Relaxed structures from a DFT study of a Ga dangling bond (backed by three N) near the interface of SiO2 on the polar faces of Al0.25Ga0.75N

They can include metastable forms and reference structures, such as a clean host or a free molecule. Learned potentials proposed many of the starting structures, and made any amorphous part.

A periodic cell (Al40Ga118H11N150O146Si66, net moment 1 μB), relaxed in HSE06:
531
Lattice="11.0371 11.4701 0 -11.9201 11.4701 0 0.8757 -0.6175 24.9292" pbc="T T T"
N -2.981 7.178 0.494
N -9.175 8.836 0.456
N 2.304 8.835 0.457
N -3.423 18.646 0.493
N -6.854 11.063 0.599
N 4.627 11.061 0.602
N -2.073 4.156 0.697
N 3.297 5.713 0.732
N 0.164 6.443 0.72
N -6.054 7.932 0.7
N 5.424 7.931 0.7
N -2.514 15.625 0.695
N 2.856 17.184 0.731
N -0.277 17.913 0.719
N -5.679 16.361 0.754
N 5.801 16.361 0.755
N -1.105 1.132 0.942
N 1.037 3.392 0.862
N -0.719 9.562 0.854
N -3.693 10.32 0.857
N 7.787 10.319 0.859
N -10.033 11.884 0.876
N 1.445 11.882 0.879
N -1.546 12.603 0.941
N -4.694 13.373 0.879
N 6.786 13.373 0.882
N 0.596 14.861 0.861
N -1.16 21.033 0.854
N -7.784 14.162 0.962
N 3.696 14.162 0.963
Ga -1.182 7.711 1.241
Ga -7.382 9.299 1.224
Ga 4.096 9.298 1.226
Ga -1.623 19.182 1.239
Ga -3.447 5.407 1.257
Ga 1.924 7.031 1.277
Ga -4.256 8.51 1.314
Ga 7.223 8.509 1.314
Al -10.421 10.064 1.288
Al 1.057 10.062 1.289
Ga -8.172 12.316 1.325
Ga 3.308 12.316 1.324
Ga -0.763 16.167 1.348
Ga -3.889 16.876 1.255
Ga 1.483 18.502 1.276
Ga -2.464 2.392 1.418
Ga 2.791 3.97 1.436
Ga -0.322 4.697 1.351
Al 5.021 6.171 1.384
Al -1.989 10.854 1.443
Al 9.491 10.854 1.445
Ga -5.125 11.553 1.359
Ga 6.355 11.553 1.361
Ga -2.905 13.862 1.415
Ga 2.35 15.441 1.435
Al 4.581 17.642 1.384
Al 0.595 1.653 1.466
Al 0.154 13.122 1.466
Ga -6.009 14.639 1.509
Ga 5.47 14.639 1.51
N -3.439 5.451 3.247
N -1.201 7.721 3.219
N -7.368 9.228 3.225
N 4.11 9.228 3.227
N 1.107 9.982 3.207
N -3.882 16.921 3.244
N -1.643 19.192 3.217
N 0.666 21.454 3.206
N 0.631 1.645 3.328
N -0.306 4.691 3.294
N 5.009 6.219 3.284
N 1.976 7.014 3.263
N -4.315 8.484 3.262
N 7.163 8.484 3.262
N -2.03 10.794 3.316
N 9.449 10.795 3.317
N -5.143 11.559 3.308
N 6.337 11.559 3.31
N -8.19 12.326 3.295
N 3.29 12.325 3.295
N 0.189 13.114 3.328
N -0.747 16.162 3.292
N 4.569 17.69 3.284
N 1.535 18.485 3.261
N 2.811 3.999 3.368
N -2.943 13.876 3.356
N 8.537 13.877 3.359
N -6.008 14.677 3.419
N 5.472 14.677 3.421
N 2.37 15.469 3.367
Ga -2.083 4.212 3.931
Al 3.265 5.75 3.913
Ga 0.168 6.483 3.88
Ga -2.962 7.223 3.898
Al -6.051 7.99 3.868
Al 5.427 7.989 3.868
Al 2.388 8.759 3.887
Ga -0.692 9.501 3.865
Ga -3.815 10.274 3.918
Ga 7.664 10.274 3.918
Ga -6.901 11.021 3.922
Ga 4.578 11.02 3.923
Ga -9.966 11.799 3.88
Ga 1.513 11.798 3.879
Ga -1.592 12.594 3.93
Ga 9.887 12.595 3.933
Ga 0.592 14.908 3.949
Ga -2.525 15.682 3.927
Al -5.596 16.448 3.923
Al 5.883 16.448 3.924
Al 2.824 17.221 3.912
Ga -0.273 17.953 3.877
Ga -3.403 18.693 3.896
Al 1.947 20.23 3.886
Ga -1.133 20.971 3.864
Ga 1.034 3.438 3.951
Ga -4.707 13.343 3.971
Ga 6.773 13.344 3.973
Ga -7.795 14.127 3.952
Ga 3.685 14.126 3.951
N 3.237 5.757 5.815
N -6.059 8.028 5.779
N 5.42 8.028 5.779
N 2.409 8.74 5.813
N -0.699 9.512 5.812
N -9.978 11.812 5.825
N 1.501 11.81 5.824
N -5.59 16.446 5.817
N 5.889 16.445 5.819
N 2.796 17.228 5.814
N -3.392 18.718 5.848
N 1.967 20.211 5.812
N -1.14 20.984 5.812
N 1 3.445 5.882
N -2.032 4.216 5.877
N 0.19 6.453 5.854
N -2.951 7.248 5.85
N -3.851 10.31 5.874
N 7.628 10.31 5.875
N -6.876 11.009 5.886
N 4.603 11.009 5.887
N -1.596 12.583 5.864
N 9.883 12.584 5.868
N -4.724 13.31 5.905
N 6.755 13.311 5.908
N -7.803 14.121 5.89
N 3.677 14.121 5.889
N 0.558 14.915 5.878
N -2.475 15.686 5.872
N -0.251 17.924 5.851
Al 1.932 6.983 6.423
Al -7.331 9.255 6.449
Al 4.147 9.255 6.449
Ga -2.043 10.781 6.446
Ga 9.437 10.782 6.447
Al 1.491 18.454 6.42
Ga 0.622 1.624 6.474
Ga 2.784 3.961 6.458
Al -0.29 4.697 6.457
Ga -3.394 5.466 6.518
Ga 5.016 6.249 6.5
Ga -1.171 7.744 6.46
Ga -4.3 8.508 6.495
Ga 7.179 8.508 6.494
Ga 1.06 10.033 6.453
Al -5.151 11.558 6.483
Al 6.329 11.558 6.483
Ga -8.217 12.311 6.478
Ga 3.262 12.312 6.478
Ga 0.18 13.093 6.469
Ga -2.933 13.868 6.453
Ga 8.546 13.869 6.458
Ga -6.018 14.659 6.485
Ga 5.46 14.659 6.488
Ga 2.343 15.43 6.454
Al -0.732 16.168 6.451
Ga -3.836 16.936 6.514
Ga 4.575 17.72 6.499
Ga -1.612 19.215 6.457
Ga 0.619 21.504 6.453
N -0.288 4.667 8.342
N 1.934 6.962 8.326
N -0.732 16.138 8.334
N 1.494 18.432 8.323
N 0.656 1.581 8.418
N 2.815 3.921 8.393
N -1.197 7.771 8.407
N -7.294 9.232 8.362
N 4.183 9.232 8.362
N -10.408 10.095 8.418
N 1.071 10.094 8.418
N -2.036 10.767 8.382
N 9.444 10.769 8.383
N -5.156 11.578 8.378
N 6.324 11.578 8.379
N -8.244 12.355 8.431
N 3.235 12.355 8.432
N 0.213 13.048 8.412
N -2.937 13.855 8.371
N 8.542 13.856 8.377
N -6.048 14.7 8.437
N 5.429 14.699 8.441
N 2.373 15.39 8.388
N -1.638 19.242 8.403
N -3.438 5.445 8.47
N -6.412 6.247 8.493
N 5.066 6.247 8.493
N -4.34 8.482 8.46
N 7.139 8.483 8.458
N -3.879 16.916 8.465
Ga 0.123 6.463 8.939
Ga 2.387 8.761 8.912
Al -7.797 14.147 8.932
Al 3.68 14.147 8.935
Ga -0.32 17.933 8.932
Ga 1.946 20.233 8.908
Ga 1.042 3.392 9.044
Ga -2.057 4.166 9.017
Ga 3.283 5.685 9.032
Ga -3.817 10.283 8.997
Ga 7.664 10.283 8.997
Ga -6.914 11.042 9.022
Ga 4.566 11.041 9.019
Al -9.959 11.839 9.044
Al 1.518 11.84 9.04
Ga -1.606 12.572 8.966
Ga 9.875 12.573 8.971
Ga -4.707 13.381 9.015
Ga 6.772 13.38 9.018
Ga 0.595 14.861 9.03
Ga -2.499 15.636 9.011
Ga 2.841 17.155 9.024
Ga -2.961 7.241 9.103
Al -6.051 8.008 9.147
Al 5.428 8.009 9.146
Ga -0.697 9.538 9.072
Al -5.594 16.423 9.129
Al 5.883 16.423 9.133
Ga -3.401 18.711 9.099
Ga -1.138 21.008 9.07
N 2.362 8.69 10.847
N -7.817 14.188 10.768
N 3.649 14.195 10.772
N 1.923 20.157 10.843
N -2.04 4.106 10.928
N 0.161 6.487 10.863
N -3.781 10.292 10.915
N 7.699 10.292 10.914
N -1.616 12.586 10.868
N 9.865 12.585 10.873
N -2.481 15.575 10.92
N -0.281 17.957 10.855
N 0.996 3.307 11
N 3.213 5.729 11.021
N -2.941 7.244 11.043
N -6.945 11.02 11.01
N 4.535 11.023 11.007
N -9.925 11.854 10.995
N 1.552 11.858 10.99
N -4.657 13.385 10.963
N 6.817 13.384 10.967
N 0.554 14.779 10.975
N 2.767 17.193 11.008
N -3.38 18.713 11.04
N -6.132 8.078 11.139
N 5.349 8.082 11.135
N -0.648 9.58 11.071
N -5.598 16.403 11.089
N 5.875 16.401 11.095
N -1.088 21.048 11.069
Al 1.881 6.955 11.171
Al 1.439 18.423 11.16
Ga -0.277 4.674 11.525
Ga -2.043 10.833 11.532
Ga 9.438 10.831 11.531
Ga -5.124 11.584 11.51
Ga 6.356 11.582 11.512
Ga -8.117 12.469 11.494
Ga 3.361 12.467 11.48
Al 0.109 13.009 11.546
Al -2.891 13.84 11.54
Al 8.586 13.838 11.544
Ga -0.718 16.142 11.514
Al 0.554 1.533 11.559
Al -7.533 9.332 11.649
Al 3.947 9.334 11.648
Ga -10.299 10.046 11.559
Ga 1.179 10.051 11.56
Ga -6.09 14.553 11.564
Ga 5.383 14.55 11.572
Ga 2.31 15.361 11.641
Ga 2.768 3.882 11.69
Ga -3.316 5.408 11.656
Ga -1.143 7.739 11.734
Ga -4.258 8.544 11.68
Ga 7.223 8.542 11.676
Ga -3.753 16.876 11.653
Ga -1.583 19.207 11.73
Ga 4.983 6.218 11.789
Ga 4.533 17.687 11.795
O -6.838 13.454 13.016
O 4.636 13.467 13.029
O -8.791 9.716 13.105
O 2.688 9.731 13.104
O 0.232 0.934 13.169
O -0.206 12.413 13.16
O -2.598 13.608 13.231
O 8.876 13.601 13.234
H 2.362 15.256 13.165
H -1.374 19.319 13.249
O -0.102 5.144 13.262
H -0.938 7.851 13.253
O -4.984 11.412 13.28
O 6.491 11.395 13.281
O -0.543 16.615 13.25
O -2.79 5.259 13.373
O -3.959 8.928 13.447
O 7.526 8.917 13.444
O -3.23 16.712 13.371
O 4.995 6.071 13.617
O 4.53 17.526 13.623
O -2.399 11.046 13.718
O 9.077 11.039 13.721
Si 9.853 12.546 13.944
Si -1.62 12.553 13.939
Si -3.984 10.421 14.028
Si 7.495 10.408 14.028
Si -1.406 5.237 14.188
Si -1.843 16.702 14.182
O 3.266 7.695 14.642
Si -6.734 13.741 14.626
Si 4.761 13.741 14.64
Si -8.479 9.268 14.685
Si 3 9.275 14.682
O 2.823 19.158 14.659
O -5.564 14.882 14.781
O 5.932 14.883 14.785
Si 4.129 6.35 14.942
O -7.096 10.04 14.922
O 4.382 10.044 14.928
Si 3.694 17.82 14.968
O 2.977 5.212 15.142
O -8.226 14.185 15.075
O 3.286 14.174 15.144
O -1.33 3.998 15.217
O -1.396 6.545 15.177
O -1.754 15.471 15.219
O 2.558 16.685 15.238
O -1.844 18.015 15.166
O -0.855 1.454 15.477
O -4.564 10.495 15.549
O -1.288 12.926 15.473
O 6.918 10.474 15.55
O -6.347 12.487 15.554
O 5.169 12.483 15.553
O 1.142 3.233 15.673
O 0.714 14.696 15.688
Si 2.673 3.753 15.774
O -9.607 9.544 15.812
O 1.872 9.544 15.81
Si -6.112 10.921 15.85
Si 2.247 15.207 15.821
O -3.734 5.578 15.9
Si 5.375 10.916 15.854
O -4.183 17.047 15.891
Si -0.422 2.946 16
Si -0.852 14.415 16.003
Si -4.809 15.533 16.069
Si 6.675 15.535 16.077
O 5.012 6.535 16.329
O -6.436 6.56 16.336
Si -2.541 6.656 16.292
Si -2.987 18.124 16.283
O -2.849 8.251 16.529
O 8.627 8.25 16.525
O -0.567 9.642 16.649
O -1.011 21.108 16.65
O -3.785 14.469 16.725
O 7.692 14.472 16.743
Si 0.961 9.387 17.158
O -5.99 15.72 17.164
O 5.486 15.727 17.163
Si 0.518 20.852 17.159
O 2.992 3.831 17.333
O -6.576 10.568 17.348
Si -2.013 9.379 17.354
Si 9.462 9.376 17.353
O 4.905 10.573 17.352
O 2.533 15.249 17.388
O -0.859 3.046 17.567
O -2.876 10.727 17.633
O 8.602 10.726 17.634
O -1.304 14.509 17.567
Si 5.578 5.746 17.665
O -2.022 6.165 17.745
Si 5.142 17.223 17.671
O -2.468 17.632 17.735
O 1.075 7.933 17.912
O 0.631 19.397 17.911
Si -2.411 2.955 18.076
Si -2.859 14.423 18.064
O -10.054 10.526 18.229
O 1.427 10.533 18.227
O -4.567 6.266 18.5
O 6.908 6.271 18.484
Si 3.122 4.604 18.722
O 4.384 5.624 18.736
Si 2.681 16.069 18.747
O 3.937 17.096 18.729
O -2.054 20.369 18.85
Si -3.056 5.765 18.926
O -1.606 8.903 18.851
Si -6.546 10.996 18.904
Si 4.935 11.008 18.907
O -3.056 13.047 18.863
O 8.438 13.046 18.871
Si -3.503 17.234 18.915
O 1.818 5.531 18.958
Si -3.452 11.496 18.96
Si 8.03 11.498 18.962
O 1.375 16.998 18.969
O -2.898 4.154 19.068
O -7.434 12.341 19.107
O 4.05 12.355 19.113
O -3.351 15.622 19.053
O -5.022 11.379 19.185
O 6.459 11.391 19.185
Si 1.379 7.056 19.269
Si 0.933 18.522 19.271
O 3.371 3.403 19.759
O -7.034 9.712 19.785
O 4.446 9.724 19.789
Si -10.238 11.077 19.756
Si 1.243 11.085 19.754
O 2.942 14.89 19.807
O 2.103 1.152 19.968
O 2.611 7.792 20.008
O 1.667 12.629 19.969
O 2.162 19.26 20.011
Si -8.337 13.306 20.063
Si 3.146 13.314 20.076
Si -1.524 9.835 20.183
Si 9.95 9.828 20.183
O -0.288 10.862 20.175
O 11.19 10.85 20.179
O -2.573 6.485 20.284
O 0.097 6.884 20.267
O -2.815 10.782 20.268
O 8.662 10.778 20.269
O -3.022 17.948 20.275
O -0.352 18.351 20.265
Si -8.213 9.085 20.712
Si 3.267 9.09 20.711
O -9.34 10.237 20.799
O 2.135 10.238 20.797
Si -1.745 18.583 21.047
Si -1.295 7.119 21.051
O -1.435 8.712 21.319
O -1.887 20.174 21.318
O -7.573 13.366 21.481
O 3.906 13.356 21.496
O -6.133 11.221 22.103
O 5.355 11.219 22.106
O -7.84 8.645 22.235
O 3.638 8.649 22.235
O -1.385 6.463 22.561
Si -6.676 12.64 22.591
Si 4.808 12.633 22.599
O -1.834 17.927 22.557
O 5.361 4.207 23.237
O -5.333 8.641 23.183
O 6.146 8.638 23.182
O 4.921 15.675 23.237
O 0.001 4.29 23.3
O 1.565 7.312 23.264
O -0.44 15.763 23.299
O 1.121 18.785 23.265
O -1.264 1.923 23.394
O -2.693 4.105 23.4
O 2.765 4.704 23.358
O -4.076 6.261 23.409
O 7.4 6.258 23.409
O -5.485 13.42 23.368
O -1.701 13.394 23.391
O 5.997 13.418 23.377
O -3.135 15.573 23.4
O 2.325 16.177 23.357
O 1.551 0.872 23.522
Ga -5.455 10.381 23.537
Ga 6.027 10.377 23.541
O 1.114 12.342 23.523
O 4.679 6.617 23.562
O -2.744 8.332 23.58
O 8.735 8.33 23.582
Si 2.712 8.376 23.559
O -1.138 10.349 23.643
O 10.342 10.346 23.643
O -3.71 10.907 23.59
O 7.771 10.906 23.594
O 4.241 18.087 23.561
Si 2.27 19.848 23.558
Ga 1.203 5.572 23.695
Si -2.52 6.747 23.683
O -9.445 9.866 23.683
O 2.031 9.863 23.685
O -7.794 12.144 23.734
O 3.691 12.132 23.742
Ga -4.898 15.19 23.731
Ga 6.582 15.19 23.733
Ga 0.763 17.043 23.694
Si -2.964 18.215 23.683
Si -1.263 3.465 23.81
Si -1.704 14.936 23.808
Ga -0.194 0.591 23.891
Si 4.212 5.081 23.861
Si -5.323 7.239 23.854
Si 6.153 7.237 23.855
Ga -0.632 12.062 23.89
Si 3.773 16.551 23.86
Si -2.609 9.855 24.018
Si 8.871 9.853 24.02
Si -9.192 11.418 24.048
Si 2.288 11.414 24.051
H 1.94 2.755 24.768
H 0.103 9.043 24.764
H -3.854 12.725 24.785
H 7.626 12.725 24.788
H 1.5 14.224 24.767
H -0.34 20.515 24.764
H -6.816 13.578 24.878
H 4.666 13.579 24.88
